Relaxed crystal structures

NdAgZn2 (Pnma), relaxed in r2SCAN:
{"group": "Pnma", "cell": {"a": 7.019, "b": 4.438, "c": 10.243}, "sites": [["Nd", "4c", 0.2149, 0.25, 0.1681], ["Ag", "4c", 0.4683, 0.25, 0.9019], ["Zn", "4c", 0.0904, 0.25, 0.8552], ["Zn", "4c", 0.3007, 0.25, 0.4595]]}

AcNiZn2 (Cmcm), relaxed in r2SCAN:
{"group": "Cmcm", "cell": {"a": 4.076, "b": 10.491, "c": 7.467}, "sites": [["Ac", "4c", 0, 0.0495, 0.25], ["Ni", "4c", 0, 0.7779, 0.25], ["Zn", "8f", 0, 0.3236, 0.0588]]}

AcNiZn2 (Pnma), relaxed in r2SCAN:
{"group": "Pnma", "cell": {"a": 6.784, "b": 4.45, "c": 10.981}, "sites": [["Ac", "4c", 0.1943, 0.25, 0.1176], ["Ni", "4c", 0.4866, 0.25, 0.896], ["Zn", "4c", 0.1566, 0.25, 0.8084], ["Zn", "4c", 0.1789, 0.25, 0.4132]]}

TiPtZn2 (F-43m), relaxed in r2SCAN:
{"group": "F-43m", "cell": {"a": 6.15}, "sites": [["Ti", "4a", 0, 0, 0], ["Pt", "4c", 0.25, 0.25, 0.25], ["Zn", "4b", 0.5, 0.5, 0.5], ["Zn", "4d", 0.75, 0.75, 0.75]]}

TiPtZn2 (Fm-3m), relaxed in r2SCAN:
{"group": "Fm-3m", "cell": {"a": 6.123}, "sites": [["Ti", "4a", 0, 0, 0], ["Pt", "4b", 0.5, 0.5, 0.5], ["Zn", "8c", 0.25, 0.25, 0.25]]}

TiPtZn2 (Fm-3m), relaxed in PBEsol:
{"group": "Fm-3m", "cell": {"a": 6.083}, "sites": [["Ti", "4a", 0, 0, 0], ["Pt", "4b", 0.5, 0.5, 0.5], ["Zn", "8c", 0.25, 0.25, 0.25]]}

ZrTiZn2 (Fm-3m), relaxed in r2SCAN:
{"group": "Fm-3m", "cell": {"a": 6.456}, "sites": [["Zr", "4a", 0, 0, 0], ["Ti", "4b", 0.5, 0.5, 0.5], ["Zn", "8c", 0.25, 0.25, 0.25]]}

TaZn2Ga (P4/mmm), relaxed in r2SCAN:
{"group": "P4/mmm", "cell": {"a": 3.868, "c": 3.969}, "sites": [["Ta", "1a", 0, 0, 0], ["Zn", "2e", 0, 0.5, 0.5], ["Ga", "1c", 0.5, 0.5, 0]]}

CaAcZn2 (Fm-3m), relaxed in PBEsol:
{"group": "Fm-3m", "cell": {"a": 7.488}, "sites": [["Ca", "4a", 0, 0, 0], ["Ac", "4b", 0.5, 0.5, 0.5], ["Zn", "8c", 0.25, 0.25, 0.25]]}
